Relaxed point defects in Rb2CuSb (Cmcm)

Each is one defect in a periodic cell, named by the atoms that it adds and removes. Nearby atoms may have rearranged, and its site needn't be the most stable one. Unless it was free, the lattice is the bulk crystal's, which may come from another functional.

One interstitial H atom (Cu12HRb24Sb12, charge +1), loosely relaxed in r2SCAN:
49
Lattice="-11.0922 0 0 -5.5461 11.8448 0 0 0 -13.2693" pbc="T T T"
Sb -10.918 1.671 -11.655
H -12.285 2.717 -11.691
Rb -3.65 1.245 -11.623
Rb -7.237 1.384 -11.634
Rb -9.235 5.284 -11.629
Rb -12.936 5.493 -11.63
Sb -5.531 5.828 -11.621
Rb -7.426 9.148 -11.633
Rb -14.846 9.219 -11.629
Sb -11.121 9.781 -11.627
Cu -5.495 3.955 -9.974
Cu -11.08 7.939 -9.938
Cu -0.107 0.047 -9.749
Sb -11.047 6.006 -8.355
Sb -5.502 2.067 -8.336
Rb -1.839 2.74 -8.266
Rb -7.35 6.558 -8.302
Rb -3.681 6.614 -8.284
Sb -5.561 9.92 -8.307
Rb -9.274 10.53 -8.284
Rb -12.919 10.555 -8.298
Rb -9.179 2.702 -8.215
Cu -11.087 0.049 -6.78
Cu -5.504 3.937 -6.681
Cu -11.071 7.888 -6.72
Rb -7.276 1.312 -4.992
Rb -3.663 1.279 -4.99
Sb -11.027 1.796 -4.982
Rb -12.874 5.296 -4.994
Rb -9.255 5.304 -4.997
Sb -5.521 5.787 -5.002
Rb -7.366 9.196 -4.994
Rb -14.818 9.266 -4.997
Sb -11.086 9.703 -5.002
Cu -5.496 3.945 -3.317
Cu -11.059 7.902 -3.273
Cu -11.079 0.05 -3.179
Rb -9.157 2.724 -1.778
Sb -5.49 2.083 -1.652
Rb -1.827 2.748 -1.716
Rb -7.332 6.549 -1.682
Rb -3.671 6.602 -1.706
Sb -5.555 9.883 -1.697
Rb -9.259 10.533 -1.702
Rb -12.91 10.56 -1.691
Sb -11.037 6.018 -1.64
Cu -0.066 0.047 -0.307
Cu -5.482 3.963 -0.005
Cu -11.061 7.94 -0.047
